Relaxed structures from a DFT study of the aqueous cleavage of the Si-N bond of Si(OH)3-NHSiH3 (a cluster model of silicon nitride) by water (helped by acetic acid); 3 further explicit waters

They can include metastable forms and fragments. Learned potentials proposed many of the starting structures.

The reactants' complex (2 C, 19 H, 1 N, 9 O and 2 Si atoms, singlet), relaxed in B3LYP-D4 in a continuum of water:
33
pbc="F F F"
O -0.922 -0.284 0.743
Si -0.116 1.109 1.139
O -0.968 2.281 0.383
O 1.449 1.004 0.649
N -0.018 1.412 2.812
Si 1.364 1.687 3.825
O 2.861 -1.259 1.494
C -2.929 0.028 -3.673
C -2.342 0.374 -2.338
O -2.154 -0.675 -1.553
O -2.051 1.519 -1.997
O 1.723 0.369 -1.913
O 0.572 -2.516 0.779
O 0.467 -2.071 -1.969
H -1.722 -0.436 -0.672
H -1.385 2.032 -0.479
H 1.592 0.818 -0.326
H 1.448 -2.201 1.126
H 0.859 2.039 5.174
H 2.211 2.793 3.312
H 2.23 0.483 3.936
H 2.457 -0.393 1.257
H 3.034 -1.198 2.446
H -2.224 -0.624 -4.214
H -3.86 -0.54 -3.532
H -3.121 0.936 -4.256
H -0.914 1.467 3.299
H 1.27 -0.511 -1.985
H 1.211 0.965 -2.481
H -0.433 -1.144 0.847
H 0.351 -3.323 1.267
H -0.462 -1.806 -2.081
H 0.522 -2.334 -1.022

The products' complex (2 C, 19 H, 1 N, 9 O and 2 Si atoms, singlet), relaxed in B3LYP-D4 in a continuum of water:
33
pbc="F F F"
O 1.246 -3.431 2.311
Si 0.921 -1.91 1.78
O 0 -1.924 0.421
O 0.074 -1.281 3.021
N -1.754 0.234 -0.078
Si -3.34 0.475 0.771
O 0.369 2.05 0.47
C 1.882 0.788 -3.045
C 1.721 -0.031 -1.784
O 2.248 0.404 -0.714
O 1.024 -1.09 -1.836
O 2.305 -1.104 1.463
O -1.524 -0.538 -2.801
O -0.155 1.392 3.072
H 1.696 -4.034 1.701
H 0.448 -1.669 -0.448
H -0.023 -0.291 3.057
H -1.081 1.021 0.067
H -3.033 0.559 2.21
H -3.908 1.729 0.241
H -4.166 -0.701 0.438
H -1.237 -0.617 0.247
H 1.122 1.562 0.062
H 1.085 1.552 -3.051
H 1.768 0.168 -3.944
H 2.849 1.31 -3.055
H -1.837 0.098 -1.113
H 2.304 -0.532 0.639
H 0.451 2.969 0.173
H -1.466 0.15 -3.481
H -0.589 -0.787 -2.612
H 0.515 1.778 3.656
H 0.085 1.7 2.164

An intermediate (2 C, 19 H, 1 N, 9 O and 2 Si atoms, singlet), relaxed in B3LYP-D4 in a continuum of water:
33
pbc="F F F"
O 2.297 2.115 -0.91
Si 1.346 1.205 0.111
O 0.072 1.881 0.903
O 1.844 -0.328 0.477
N 2.486 1.844 1.586
Si 1.839 1.6 3.256
O 1.42 -0.946 -3.029
C -4.194 -0.227 0.006
C -2.803 0.344 -0.156
O -1.966 -0.353 -0.832
O -2.51 1.454 0.353
O 0.274 0.678 -1.307
O -1.593 -3.013 -0.791
O 1.081 -2.6 -0.911
H 2.009 2.156 -1.833
H -0.868 1.738 0.607
H 1.509 -1.098 -0.036
H 3.409 1.404 1.485
H 1.004 2.769 3.587
H 1.086 0.334 3.303
H 3.007 1.532 4.163
H 0.861 -1.184 -3.785
H 1.351 -1.704 -2.397
H -4.128 -1.242 0.427
H -4.816 0.405 0.652
H -4.665 -0.316 -0.986
H 2.658 2.845 1.434
H 0.699 0.115 -2.027
H -0.662 0.256 -1.095
H -1.848 -2.054 -0.782
H -1.899 -3.365 0.058
H 1.581 -3.403 -0.7
H 0.12 -2.841 -0.83

An intermediate (2 C, 19 H, 1 N, 9 O and 2 Si atoms, singlet), relaxed in B3LYP-D4 in a continuum of water:
33
pbc="F F F"
O 2.121 1.967 -0.78
Si 1.229 0.967 0.235
O -0.013 1.591 1.149
O 1.91 -0.492 0.655
N 2.422 1.744 1.695
Si 2.027 3.401 2.261
O 1.307 -1.309 -2.892
C -4.35 -0.523 0.001
C -2.975 0.072 -0.076
O -2.116 -0.639 -0.779
O -2.662 1.135 0.463
O 0.164 0.377 -1.023
O -1.487 -3.342 -0.334
O 1.176 -2.853 -0.636
H 1.786 1.993 -1.687
H -0.928 1.459 0.817
H 1.594 -1.293 0.181
H 2.379 1.088 2.483
H 1.049 3.288 3.36
H 3.278 4.016 2.768
H 1.507 4.201 1.137
H 2.222 -1.088 -3.123
H 1.377 -1.981 -2.173
H -4.283 -1.551 0.388
H -5 0.083 0.643
H -4.775 -0.582 -1.014
H 3.389 1.687 1.357
H 0.595 -0.134 -1.747
H -1.167 -0.189 -0.845
H -1.839 -2.444 -0.513
H -1.859 -3.9 -1.035
H 1.697 -3.639 -0.414
H 0.225 -3.109 -0.52
